Relaxed structures from a DFT study of one HCl molecule in amorphous SiO2

They can include metastable forms, forms that only their symmetry keeps from distorting, and reference structures, such as a clean host or a free molecule. Many lattices were held, and may come from another functional. Learned potentials proposed many of the starting structures, and made any amorphous part.

A cell of the film with one added HCl (1 Cl, 1 H, 72 O and 36 Si atoms), relaxed in r2SCAN+rVV10:
110
Lattice="11.4081 0.2231 0.1478 0.2229 12.0445 -0.0939 0.1478 -0.094 12.0392" pbc="T T T"
O 3.104 10.225 0.095
Si 1.761 9.321 0.191
O 10.661 7.32 0.345
Si 6.111 0.248 0.398
O 7.437 11.138 0.411
O 2.212 7.836 0.597
O 2.968 0.74 0.735
Si 7.943 9.635 0.7
O 9.56 9.76 0.662
O 8.233 3.842 0.786
Si 1.987 6.347 1.172
O 0.732 9.827 1.329
O 10.708 1.428 1.462
O 5.374 0.459 1.818
Si 10.57 6.992 1.928
Si 10.597 9.872 1.92
Si 3.799 0.745 2.122
Si 8.247 4.76 2.119
O 0.632 6.15 2.069
O 6.752 5.387 2.245
O 3.145 5.899 2.185
O 9.365 5.941 2.159
O 7.603 9.136 2.205
O 10.422 8.428 2.693
O 10.287 11.206 2.786
Si 10.144 0.79 2.86
O 3.792 2.105 3.012
O 3.602 11.541 2.982
O 8.589 1.268 3.065
O 5.732 7.63 3.212
O 8.551 3.822 3.399
Si 6.064 6.072 3.536
Si 6.689 8.908 3.518
O 5.87 10.263 3.712
Si 3.181 5.82 3.79
Si 7.894 2.451 3.945
O 6.277 2.619 3.881
O 11.139 1.325 4.033
O 4.713 5.391 4.083
Si 4.662 11.194 4.18
Si 4.806 2.097 4.311
O 2.771 7.281 4.384
O 2.277 4.67 4.49
O 5.001 0.569 4.825
O 7.122 5.957 4.751
O 7.479 8.535 4.905
O 0.322 7.211 5.316
O 3.856 10.425 5.313
Si 0.413 1.141 5.368
O 8.269 2.16 5.477
O 4.029 2.912 5.484
O 1.546 11.869 5.489
O 1.371 2.451 5.565
Si 1.835 7.71 5.635
Si 2.535 3.576 5.667
Si 7.629 7.13 5.737
O 1.696 9.284 5.936
O 9.182 6.822 5.998
Si 2.47 10.682 6.082
O 10.008 3.879 6.505
O 10.569 1.36 6.575
Si 10.615 7.203 6.595
Si 9.323 2.407 6.651
O 2.43 7.013 6.959
O 2.587 4.363 7.097
O 6.755 7.051 7.104
H 4.778 2.268 7.412
O 11.174 5.979 7.519
O 10.424 8.562 7.468
O 2.944 11.075 7.577
Si 10.518 4.563 7.89
Si 2.94 5.777 7.852
O 8.467 2.449 8.043
O 6.736 4.586 8.144
O 4.532 5.946 8.06
Si 6.119 6.09 8.262
Cl 5.151 1.589 8.441
O 1.763 1.386 8.509
O 11.454 3.504 8.655
Si 7.952 3.782 8.848
O 9.215 4.82 8.82
Si 2.234 11.876 8.764
Si 9.939 8.646 9
O 0.789 11.197 8.954
O 8.384 8.265 9.177
O 2.214 5.906 9.295
Si 1.037 2.456 9.475
O 10.159 10.072 9.689
O 6.446 6.712 9.752
O 10.823 7.568 9.809
O 2.11 3.48 10.095
O 3.039 11.816 10.144
Si 11.505 10.662 10.336
O 7.548 3.424 10.355
Si 7.728 7.45 10.423
Si 1.65 4.973 10.484
O 0.386 1.771 10.794
O 11.415 5.271 10.766
O 1.117 9.335 10.81
O 8.812 6.353 10.988
Si 10.431 6.545 10.977
O 5.336 11.668 11.314
O 9.306 1.762 11.391
Si 3.736 11.561 11.545
O 11.124 11.697 11.499
O 7.467 8.496 11.649
Si 8.008 2.654 11.689
Si 10.732 1.221 11.882
O 2.242 5.295 11.931
O 6.841 1.605 12.062

A cell of the film with one added HCl (1 Cl, 1 H, 72 O and 36 Si atoms), relaxed in r2SCAN+rVV10:
110
Lattice="11.4081 0.2231 0.1478 0.2229 12.0445 -0.0939 0.1478 -0.094 12.0392" pbc="T T T"
O 3.112 10.213 0.083
Si 1.761 9.324 0.191
O 10.66 7.317 0.345
Si 6.131 0.237 0.406
O 7.457 11.129 0.426
O 2.2 7.837 0.598
O 2.988 0.725 0.725
Si 7.955 9.624 0.708
O 9.57 9.748 0.665
O 8.218 3.863 0.774
Si 1.98 6.347 1.174
O 0.739 9.84 1.332
O 10.71 1.431 1.464
O 5.391 0.456 1.822
Si 10.567 6.993 1.929
Si 10.605 9.875 1.924
Si 3.813 0.734 2.117
Si 8.233 4.771 2.113
O 0.625 6.142 2.07
O 6.738 5.403 2.24
O 3.14 5.907 2.188
O 9.352 5.953 2.161
O 7.615 9.131 2.219
O 10.433 8.43 2.696
O 10.284 11.208 2.786
Si 10.14 0.794 2.861
O 3.789 2.092 3.002
O 3.624 11.52 2.969
O 8.584 1.272 3.056
O 5.731 7.644 3.231
O 8.534 3.827 3.386
Si 6.052 6.079 3.536
Si 6.694 8.913 3.525
O 5.901 10.277 3.748
Si 3.167 5.829 3.795
Si 7.882 2.453 3.935
O 6.267 2.616 3.874
O 11.132 1.332 4.035
O 4.703 5.407 4.088
Si 4.668 11.197 4.187
Si 4.792 2.103 4.316
O 2.763 7.296 4.382
O 2.257 4.688 4.496
O 7.12 5.963 4.743
O 4.983 0.575 4.835
O 7.49 8.541 4.926
O 0.321 7.202 5.325
O 3.849 10.416 5.305
Si 0.408 1.151 5.369
O 8.267 2.172 5.464
O 4.012 2.937 5.456
O 1.55 11.882 5.482
O 1.357 2.465 5.572
Si 1.829 7.72 5.637
Si 2.53 3.586 5.668
Si 7.634 7.111 5.746
O 1.678 9.295 5.931
O 9.187 6.805 5.997
H 7.828 10.139 6.083
Si 2.465 10.687 6.073
O 9.999 3.867 6.519
O 10.565 1.356 6.577
Si 9.31 2.393 6.65
Si 10.617 7.188 6.605
O 2.433 7.034 6.963
Cl 7.915 11.072 6.971
O 2.57 4.382 7.096
O 6.762 7.042 7.111
O 11.172 5.964 7.533
O 10.413 8.551 7.466
O 2.944 11.078 7.568
Si 2.937 5.789 7.849
Si 10.52 4.545 7.901
O 8.437 2.437 8.034
O 4.529 5.956 8.061
O 6.726 4.58 8.154
Si 6.114 6.086 8.27
O 1.807 1.392 8.522
O 11.453 3.481 8.665
Si 7.947 3.775 8.847
O 9.216 4.801 8.833
Si 2.247 11.874 8.766
Si 9.925 8.659 8.996
O 0.798 11.216 8.971
O 8.374 8.27 9.186
O 2.216 5.923 9.296
Si 1.056 2.453 9.481
O 10.159 10.085 9.679
O 6.443 6.71 9.759
O 10.813 7.584 9.811
O 2.117 3.495 10.091
O 3.088 11.807 10.125
O 7.523 3.402 10.346
Si 11.499 10.671 10.339
Si 7.726 7.448 10.429
Si 1.65 4.985 10.481
O 0.423 1.757 10.804
O 11.416 5.28 10.754
O 1.11 9.344 10.814
O 8.812 6.349 10.985
Si 10.43 6.552 10.973
O 5.362 11.648 11.322
O 9.337 1.807 11.379
Si 3.76 11.546 11.538
O 11.104 11.702 11.5
Si 8.015 2.659 11.686
O 7.469 8.486 11.665
Si 10.744 1.23 11.883
O 2.238 5.298 11.931
O 6.873 1.589 12.069

A cell of the film with one added HCl (1 Cl, 1 H, 72 O and 36 Si atoms), relaxed in r2SCAN+rVV10:
110
Lattice="11.4081 0.2231 0.1478 0.2229 12.0445 -0.0939 0.1478 -0.094 12.0392" pbc="T T T"
O 3.124 10.201 0.087
Si 1.774 9.299 0.186
O 10.667 7.306 0.342
Si 6.122 0.227 0.392
O 7.428 11.101 0.38
O 2.226 7.816 0.588
O 2.971 0.714 0.738
Si 7.952 9.607 0.697
O 9.568 9.748 0.662
O 8.244 3.822 0.789
Si 2 6.327 1.168
O 0.746 9.808 1.322
O 10.727 1.414 1.462
O 5.373 0.41 1.804
Si 10.581 6.976 1.925
Si 10.61 9.857 1.918
Si 3.805 0.718 2.126
Si 8.258 4.742 2.122
O 0.643 6.132 2.062
O 6.762 5.367 2.243
O 3.156 5.885 2.185
O 9.376 5.925 2.158
O 7.613 9.125 2.207
O 10.434 8.413 2.689
O 10.306 11.191 2.782
Si 10.161 0.776 2.86
O 3.814 2.083 2.999
O 3.607 11.518 2.989
O 8.605 1.251 3.06
O 5.745 7.612 3.206
O 8.566 3.804 3.4
Si 6.072 6.054 3.534
Si 6.697 8.89 3.519
O 5.877 10.243 3.714
Si 3.187 5.803 3.791
Si 7.905 2.432 3.942
O 6.291 2.598 3.87
O 11.154 1.31 4.034
O 4.721 5.378 4.082
Si 4.674 11.178 4.186
Si 4.817 2.085 4.312
O 2.781 7.267 4.383
O 2.279 4.659 4.489
O 7.133 5.938 4.746
O 5.016 0.554 4.818
O 7.487 8.516 4.906
O 0.332 7.195 5.315
O 3.873 10.413 5.326
Si 0.428 1.13 5.37
O 8.281 2.137 5.473
O 4.035 2.91 5.457
O 1.563 11.858 5.493
O 1.379 2.441 5.567
Si 1.845 7.696 5.633
Si 2.552 3.562 5.666
Si 7.638 7.108 5.736
O 1.702 9.272 5.923
O 9.192 6.805 5.995
Si 2.48 10.666 6.082
O 10.016 3.86 6.503
O 10.581 1.341 6.574
Si 9.333 2.386 6.649
Si 10.625 7.186 6.594
O 2.44 7.01 6.963
O 2.584 4.359 7.091
O 6.767 7.023 7.105
O 11.181 5.961 7.52
O 10.432 8.544 7.469
O 2.943 11.045 7.586
Si 2.947 5.765 7.848
Si 10.525 4.545 7.887
O 8.479 2.427 8.042
O 6.738 4.557 8.148
O 4.538 5.934 8.061
Si 6.125 6.063 8.26
O 1.769 1.368 8.504
Cl 5.226 1.425 8.511
O 11.458 3.487 8.657
Si 7.96 3.759 8.846
O 9.219 4.802 8.815
Si 2.229 11.859 8.76
Si 9.948 8.623 9.001
O 0.783 11.188 8.957
O 8.394 8.24 9.18
O 2.222 5.892 9.294
H 5.315 0.639 9.528
Si 1.047 2.44 9.471
O 10.164 10.048 9.696
O 6.457 6.684 9.752
O 10.835 7.546 9.809
O 2.122 3.462 10.09
O 3.042 11.801 10.14
Si 11.509 10.645 10.339
O 7.56 3.399 10.355
Si 7.739 7.418 10.422
Si 1.663 4.955 10.482
O 0.402 1.75 10.792
O 11.428 5.25 10.771
O 1.132 9.323 10.805
O 8.825 6.322 10.986
Si 10.443 6.522 10.977
O 5.337 11.69 11.278
O 9.321 1.743 11.392
Si 3.733 11.545 11.544
O 11.133 11.678 11.504
Si 8.024 2.637 11.691
O 7.48 8.459 11.654
Si 10.748 1.204 11.883
O 2.258 5.274 11.929
O 6.858 1.582 12.063

A cell of the film with one added HCl (1 Cl, 1 H, 72 O and 36 Si atoms), relaxed in r2SCAN+rVV10:
110
Lattice="11.4081 0.2231 0.1478 0.2229 12.0445 -0.0939 0.1478 -0.094 12.0392" pbc="T T T"
O 3.11 10.213 0.073
Si 1.762 9.319 0.184
O 10.66 7.317 0.349
Si 6.126 0.243 0.413
O 7.457 11.14 0.422
O 2.202 7.834 0.591
O 2.977 0.722 0.727
Si 7.952 9.632 0.707
O 9.569 9.756 0.663
O 8.241 3.854 0.781
Si 1.983 6.348 1.177
O 0.738 9.835 1.323
O 10.711 1.425 1.461
O 5.379 0.443 1.828
Si 10.568 6.993 1.933
Si 10.605 9.874 1.921
Si 3.802 0.732 2.119
Si 8.242 4.764 2.12
O 0.628 6.146 2.074
O 6.743 5.385 2.238
O 3.142 5.917 2.195
O 9.358 5.948 2.168
O 7.612 9.141 2.215
O 10.432 8.431 2.696
O 10.294 11.208 2.787
Si 10.142 0.792 2.86
O 3.788 2.092 3.002
O 3.605 11.525 2.978
O 8.585 1.267 3.058
O 5.737 7.633 3.21
O 8.543 3.818 3.395
Si 6.061 6.073 3.532
Si 6.696 8.906 3.527
O 5.875 10.259 3.732
Si 3.177 5.835 3.8
Si 7.882 2.447 3.938
O 6.268 2.611 3.874
O 11.13 1.337 4.034
O 4.709 5.402 4.087
Si 4.665 11.193 4.181
Si 4.792 2.1 4.314
O 2.778 7.301 4.397
O 2.263 4.695 4.5
O 7.126 5.949 4.738
O 4.987 0.57 4.832
O 7.489 8.523 4.907
O 0.33 7.21 5.322
O 3.843 10.431 5.314
Si 0.4 1.164 5.37
O 8.261 2.154 5.469
O 4.009 2.929 5.457
O 1.534 11.889 5.497
O 1.354 2.473 5.574
Si 1.836 7.721 5.646
Si 2.533 3.591 5.67
Si 7.638 7.113 5.731
O 1.681 9.298 5.948
O 9.195 6.806 5.978
Si 2.453 10.696 6.067
O 9.99 3.877 6.513
O 10.557 1.365 6.579
Si 10.616 7.194 6.593
Si 9.303 2.405 6.652
O 2.428 7.037 6.977
O 2.575 4.384 7.099
O 6.785 7.01 7.105
O 11.17 5.971 7.526
O 10.416 8.552 7.464
O 2.958 11.1 7.566
Si 10.511 4.557 7.895
Si 2.941 5.791 7.857
H 4.823 10.578 7.853
O 8.438 2.442 8.039
O 4.531 5.961 8.061
Cl 5.976 10.081 8.148
O 6.712 4.567 8.169
Si 6.118 6.084 8.268
O 1.788 1.397 8.518
O 11.446 3.493 8.657
O 9.208 4.81 8.829
Si 2.237 11.886 8.771
Si 7.944 3.778 8.856
Si 9.936 8.645 8.997
O 0.801 11.199 8.954
O 8.383 8.266 9.182
O 2.219 5.919 9.305
Si 1.04 2.463 9.479
O 10.162 10.078 9.67
O 6.449 6.706 9.758
O 10.823 7.575 9.814
O 2.111 3.49 10.094
O 3.087 11.813 10.12
Si 11.502 10.662 10.331
O 7.534 3.402 10.357
Si 7.724 7.451 10.427
Si 1.651 4.983 10.488
O 0.402 1.762 10.795
O 11.416 5.275 10.763
O 1.115 9.337 10.804
O 8.812 6.354 10.988
Si 10.43 6.548 10.979
O 5.356 11.664 11.323
O 9.318 1.775 11.386
Si 3.759 11.548 11.538
O 11.12 11.698 11.49
Si 8.014 2.654 11.698
O 7.471 8.495 11.658
Si 10.737 1.222 11.881
O 2.239 5.29 11.94
O 6.858 1.603 12.091

A cell of the film with one added HCl (1 Cl, 1 H, 72 O and 36 Si atoms), relaxed in r2SCAN+rVV10:
110
Lattice="11.4081 0.2231 0.1478 0.2229 12.0445 -0.0939 0.1478 -0.094 12.0392" pbc="T T T"
O 3.097 10.192 0.098
Cl 4.951 6.975 0.231
Si 1.724 9.337 0.227
O 10.603 7.321 0.34
Si 6.121 0.273 0.398
O 7.496 11.213 0.41
Si 7.972 9.688 0.637
O 2.982 0.719 0.717
O 2.058 7.842 0.679
O 9.586 9.798 0.661
O 8.222 3.875 0.753
Si 1.906 6.334 1.223
O 0.723 9.921 1.355
O 10.671 1.428 1.458
O 5.386 0.479 1.818
Si 10.505 7.004 1.925
Si 10.593 9.905 1.939
Si 3.804 0.743 2.11
Si 8.207 4.76 2.108
O 0.533 6.103 2.085
O 7.551 9.118 2.097
O 9.269 5.991 2.162
O 6.691 5.315 2.254
O 3.046 5.886 2.253
O 10.411 8.449 2.684
O 10.255 11.218 2.822
Si 10.116 0.802 2.867
O 3.776 2.095 3.007
O 3.609 11.525 2.952
O 8.557 1.266 3.063
O 5.728 7.605 3.197
O 8.548 3.812 3.371
Si 6.687 8.892 3.445
Si 6.045 6.046 3.536
O 5.869 10.243 3.685
Si 3.16 5.824 3.847
Si 7.87 2.457 3.936
O 6.256 2.627 3.886
O 11.117 1.35 4.033
O 4.696 5.387 4.108
Si 4.665 11.181 4.154
Si 4.785 2.093 4.316
O 2.82 7.305 4.438
O 2.25 4.697 4.567
O 7.146 5.945 4.714
O 4.998 0.556 4.805
O 7.533 8.529 4.803
O 0.355 7.204 5.285
O 3.846 10.423 5.287
Si 0.398 1.151 5.368
O 8.259 2.172 5.466
O 4.003 2.905 5.473
O 1.532 11.874 5.473
O 1.351 2.457 5.598
Si 2.531 3.57 5.709
Si 7.659 7.142 5.665
Si 1.849 7.726 5.661
O 9.203 6.842 5.979
O 1.698 9.297 5.967
Si 2.471 10.7 6.069
O 10.008 3.877 6.5
O 10.55 1.356 6.575
Si 9.31 2.411 6.641
Si 10.648 7.2 6.564
O 2.398 7.02 7
O 6.746 7.086 7.01
O 2.591 4.358 7.143
O 10.514 8.571 7.427
O 11.187 5.973 7.499
O 2.965 11.119 7.552
Si 10.536 4.558 7.879
Si 2.941 5.783 7.872
O 8.437 2.464 8.025
O 4.54 5.98 8.037
O 6.756 4.628 8.108
Si 6.131 6.128 8.171
O 1.805 1.397 8.551
O 11.467 3.496 8.646
Si 7.957 3.811 8.827
O 9.236 4.821 8.814
Si 2.259 11.878 8.77
Si 9.995 8.662 8.944
O 8.439 8.261 9.038
O 0.819 11.198 8.962
O 2.26 5.918 9.339
Si 1.041 2.465 9.492
O 6.467 6.806 9.641
O 10.171 10.086 9.649
O 10.85 7.595 9.799
O 2.101 3.496 10.121
O 3.097 11.782 10.128
O 7.52 3.444 10.323
Si 7.771 7.52 10.32
Si 11.5 10.677 10.335
Si 1.641 4.989 10.508
O 11.404 5.293 10.741
O 0.37 1.786 10.802
O 1.089 9.351 10.84
O 8.799 6.392 10.915
Si 10.422 6.568 10.953
H 5.17 6.808 10.987
O 5.359 11.622 11.337
O 9.281 1.789 11.373
O 7.561 8.633 11.487
Si 3.755 11.521 11.549
O 11.086 11.721 11.473
Si 7.983 2.683 11.666
Si 10.7 1.239 11.877
O 6.806 1.643 12.037
O 2.186 5.297 11.973

A cell of the film with one added HCl (1 Cl, 1 H, 72 O and 36 Si atoms), relaxed in r2SCAN+rVV10:
110
Lattice="11.4081 0.2231 0.1478 0.2229 12.0445 -0.0939 0.1478 -0.094 12.0392" pbc="T T T"
O 3.075 10.231 0.137
Si 1.753 9.299 0.217
Si 6.098 0.218 0.419
O 10.679 7.316 0.366
O 7.424 11.105 0.408
O 2.236 7.818 0.611
Si 7.934 9.607 0.714
O 9.55 9.74 0.678
O 2.968 0.734 0.775
O 8.236 3.806 0.803
Si 1.998 6.336 1.208
O 0.719 9.779 1.358
O 10.716 1.397 1.486
O 5.375 0.413 1.847
Si 10.571 6.973 1.946
Si 10.581 9.843 1.943
Si 8.253 4.731 2.132
O 0.636 6.145 2.096
Si 3.806 0.727 2.157
O 3.149 5.9 2.232
O 9.373 5.911 2.156
O 7.599 9.119 2.223
O 6.757 5.358 2.257
O 10.395 8.401 2.718
O 10.28 11.179 2.807
Si 10.15 0.763 2.885
O 3.815 2.09 3.035
O 3.6 11.529 3.023
O 8.597 1.247 3.088
O 5.74 7.604 3.223
O 8.565 3.801 3.415
Si 6.073 6.047 3.55
Si 6.687 8.886 3.538
O 5.869 10.241 3.733
Si 3.192 5.816 3.837
O 6.292 2.603 3.908
Si 7.905 2.432 3.967
O 11.149 1.291 4.057
O 4.726 5.375 4.112
Si 4.673 11.182 4.21
Si 4.818 2.086 4.345
O 2.802 7.285 4.432
O 2.282 4.677 4.542
O 7.143 5.935 4.754
O 5.019 0.553 4.851
O 7.474 8.513 4.927
O 0.349 7.228 5.346
Si 0.431 1.121 5.388
O 3.878 10.413 5.352
O 8.29 2.141 5.497
O 4.035 2.91 5.492
O 1.558 11.845 5.518
O 1.383 2.433 5.578
Si 2.551 3.557 5.699
Si 7.645 7.103 5.747
Si 1.865 7.703 5.688
O 9.205 6.815 5.988
O 1.738 9.271 6.028
Si 2.499 10.68 6.127
O 10.015 3.866 6.528
O 10.589 1.345 6.6
Si 10.627 7.204 6.606
Si 9.342 2.389 6.671
O 2.445 6.972 6.996
O 2.579 4.328 7.139
O 6.788 6.994 7.124
O 11.176 5.977 7.534
O 10.413 8.556 7.486
O 2.988 11.124 7.606
Si 10.527 4.56 7.906
Si 2.959 5.737 7.884
O 8.486 2.417 8.065
O 4.555 5.882 8.081
O 6.748 4.527 8.166
Si 6.14 6.034 8.273
O 1.745 1.38 8.535
O 11.465 3.513 8.68
O 9.223 4.806 8.842
Si 2.229 11.876 8.797
Si 7.978 3.751 8.872
Si 9.939 8.629 9.02
O 0.808 11.147 8.962
O 8.386 8.237 9.204
O 2.255 5.879 9.34
Cl 4.308 8.955 9.273
Si 1.028 2.452 9.505
O 10.159 10.054 9.713
O 6.473 6.644 9.777
O 10.831 7.551 9.823
O 2.115 3.453 10.14
H 4.584 8.048 10.136
O 3.012 11.865 10.191
O 7.563 3.375 10.372
Si 7.745 7.409 10.446
Si 11.515 10.631 10.353
Si 1.673 4.952 10.526
O 0.353 1.773 10.814
O 11.44 5.261 10.799
O 1.111 9.298 10.836
O 8.836 6.326 11.016
Si 10.454 6.533 11.001
O 5.317 11.652 11.338
O 9.285 1.691 11.433
O 11.158 11.674 11.514
Si 3.719 11.558 11.578
Si 8.003 2.611 11.717
O 7.458 8.452 11.672
Si 10.73 1.191 11.908
O 2.264 5.272 11.975
O 6.82 1.582 12.09

A cell of the film with one added HCl (1 Cl, 1 H, 72 O and 36 Si atoms), relaxed in r2SCAN+rVV10:
110
Lattice="11.881 -0.0598 -0.2969 -0.0683 11.3876 -0.4657 -0.3172 -0.477 11.2424" pbc="T T T"
O 8.53 9.503 -0.257
Si 2.649 0.463 -0.075
O 5.246 3.539 -0.127
Si 10.968 4.699 -0.088
Si 7.258 6.022 -0.076
Si 0.958 2.713 0.201
Cl 5.214 9.592 0.526
O 2.077 3.871 0.592
O 8.214 7.117 0.601
O 8.533 0.643 0.906
O 9.841 4.159 0.95
Si 8.813 8.547 1.008
O 11.518 10.762 1.014
O 6.756 5.115 1.156
O 0.169 5.521 1.154
Si 5.897 3.758 1.332
O 10.401 8.384 1.31
O 2.219 0.162 1.453
O 0.396 2.052 1.582
Si 1.684 5.128 1.571
O 2.565 6.489 1.59
O 1.149 8.703 1.663
O 6.696 2.414 1.761
Si 11.62 9.32 1.772
Si 0.794 0.592 2.133
Si 7.846 1.343 2.179
O 8.209 9.173 2.362
Si 9.731 3.693 2.515
O 4.841 4.132 2.503
Si 2.172 7.789 2.51
O 9.072 2.231 2.772
O 3.469 8.617 2.989
O 1.677 4.619 3.089
O 7.236 0.184 3.163
O 8.756 4.811 3.153
O 11.129 3.659 3.326
Si 7.247 10.043 3.312
O 11.652 9.658 3.384
O 5.898 9.148 3.47
O 0.875 0.691 3.731
O 4.779 6.538 3.705
Si 4.997 4.939 3.906
O 1.38 7.393 3.866
Si 4.71 8.157 3.931
Si 0.629 4.23 4.252
Si 0.375 11.027 4.424
O 6.489 4.856 4.508
Si 8.084 4.839 4.608
O 7.842 10.159 4.809
O 3.995 4.163 4.91
O 1.474 3.146 5.088
O 0.345 5.494 5.233
O 1.745 10.859 5.299
O 8.457 3.501 5.408
O 8.738 6.087 5.4
Si 1.148 6.889 5.373
O 4.499 8.346 5.539
O 11.216 0.196 5.605
Si 2.949 3.277 5.761
O 3.397 1.722 6.024
O 2.586 6.632 6.089
Si 7.898 10.968 6.193
O 0.294 7.938 6.264
O 8.405 1.094 6.353
Si 8.924 2.582 6.62
O 10.551 2.559 6.624
Si 2.396 0.654 6.734
Si 3.729 7.573 6.745
Si 11.435 1.232 6.856
Si 9.268 6.164 6.92
O 6.44 11.024 6.912
O 2.79 4.057 7.153
O 9.827 7.644 7.189
O 8.963 10.272 7.187
O 1.142 1.533 7.301
O 10.516 5.161 7.294
Si 11.406 7.992 7.393
O 2.906 8.638 7.646
O 4.777 6.795 7.708
O 8.019 5.79 7.869
O 3.115 -0.082 7.962
O 8.236 3.135 7.99
O 11.409 9.494 7.969
O 10.897 0.624 8.241
Si 10.216 10.584 8.166
O 5.849 4.455 8.342
Si 3.249 9.994 8.41
Si 7.472 4.433 8.568
Si 11.504 5.372 8.586
Si 2.51 4.102 8.725
O 0.148 6.975 8.748
O 4.834 10.037 8.773
Si 6 -0.187 8.9
Si 4.95 5.71 8.914
O 0.933 4.463 8.972
O 5.384 1.299 9.152
O 3.058 2.692 9.327
O 3.454 5.266 9.353
O 7.139 10.897 9.43
O 9.728 10.685 9.695
O 2.35 10.071 9.752
O 10.495 5.21 9.874
Si 4.271 1.976 10.13
O 7.747 4.546 10.16
O 5.761 6.23 10.241
O 11.266 2.883 10.454
H 5.12 9.304 10.507
Si 8.313 10.542 10.459
O 1.219 1.021 10.564
O 3.736 0.775 11.083

A cell of the film with one added HCl (1 Cl, 1 H, 72 O and 36 Si atoms), relaxed in r2SCAN+rVV10:
110
Lattice="11.881 -0.0598 -0.2969 -0.0683 11.3876 -0.4657 -0.3172 -0.477 11.2424" pbc="T T T"
O 8.496 9.524 -0.158
O 5.238 3.49 -0.066
Si 10.96 4.738 -0.072
Si 7.278 6.008 -0.084
Si 0.913 2.726 0.169
O 2.052 3.855 0.59
O 8.251 7.089 0.593
O 8.594 0.71 0.836
O 9.839 4.182 0.962
Si 8.843 8.508 1.041
O 11.443 10.751 1.024
O 6.753 5.11 1.145
O 0.169 5.518 1.193
O 10.434 8.342 1.313
O 2.107 0.14 1.393
Si 5.929 3.736 1.367
O 0.319 2.054 1.533
Si 1.689 5.118 1.573
O 2.564 6.487 1.564
O 1.16 8.723 1.642
O 6.767 2.415 1.799
Si 11.623 9.314 1.776
Si 0.708 0.602 2.104
Si 7.928 1.332 2.158
O 8.266 9.068 2.434
Si 9.754 3.69 2.522
Si 2.175 7.789 2.479
O 4.895 4.103 2.558
H 3.741 10.856 2.613
O 9.154 2.201 2.773
O 3.475 8.644 2.932
O 7.368 0.112 3.094
O 1.718 4.614 3.094
O 8.728 4.763 3.156
O 11.154 3.692 3.329
Si 7.276 9.997 3.3
O 5.906 9.112 3.356
O 11.687 9.659 3.385
Cl 4.31 0.579 3.491
O 0.814 0.72 3.701
O 4.717 6.537 3.669
O 1.401 7.398 3.843
Si 5.002 4.955 3.936
Si 4.715 8.158 3.884
Si 0.662 4.236 4.257
Si 0.371 11.055 4.415
O 6.492 4.982 4.55
Si 8.081 4.826 4.62
O 7.763 10.119 4.827
O 4.021 4.177 4.96
O 1.5 3.152 5.102
O 0.385 5.503 5.234
O 1.751 10.933 5.28
O 8.354 3.449 5.396
O 8.835 6.02 5.402
Si 1.185 6.898 5.357
O 4.533 8.368 5.494
O 11.199 0.187 5.6
Si 2.954 3.318 5.818
O 2.634 6.655 6.048
O 3.399 1.787 6.167
O 0.33 7.944 6.247
Si 7.842 10.933 6.207
O 8.36 1.052 6.346
Si 8.866 2.543 6.601
O 10.494 2.548 6.578
Si 3.766 7.601 6.715
Si 2.369 0.691 6.78
Si 11.386 1.233 6.849
Si 9.325 6.132 6.931
O 6.399 11 6.943
O 2.747 4.135 7.183
O 9.863 7.625 7.177
O 8.93 10.23 7.173
O 1.087 1.546 7.325
O 10.575 5.148 7.341
Si 11.436 8.003 7.371
O 2.92 8.65 7.61
O 4.807 6.821 7.689
O 8.058 5.766 7.858
O 11.419 9.52 7.904
O 3.057 -0.076 8.003
O 8.21 3.105 7.983
Si 10.189 10.561 8.135
O 10.812 0.63 8.226
O 5.858 4.479 8.336
Si 3.235 9.987 8.425
Si 7.479 4.422 8.558
Si 11.54 5.417 8.637
Si 2.533 4.147 8.767
O 0.184 7.016 8.752
O 4.798 10.034 8.814
Si 5.975 -0.221 8.942
Si 4.98 5.749 8.908
O 0.968 4.513 9.066
O 5.384 1.277 9.203
O 3.083 2.727 9.341
O 3.492 5.308 9.376
O 7.144 10.851 9.431
O 2.297 10.045 9.748
O 9.732 10.587 9.676
O 10.516 5.291 9.919
Si 4.258 1.961 10.159
O 7.759 4.528 10.15
O 5.8 6.255 10.237
O 11.235 2.931 10.431
O 1.162 1.04 10.514
Si 8.321 10.522 10.459
Si 2.251 -0.015 11.121
O 3.664 0.76 11.078
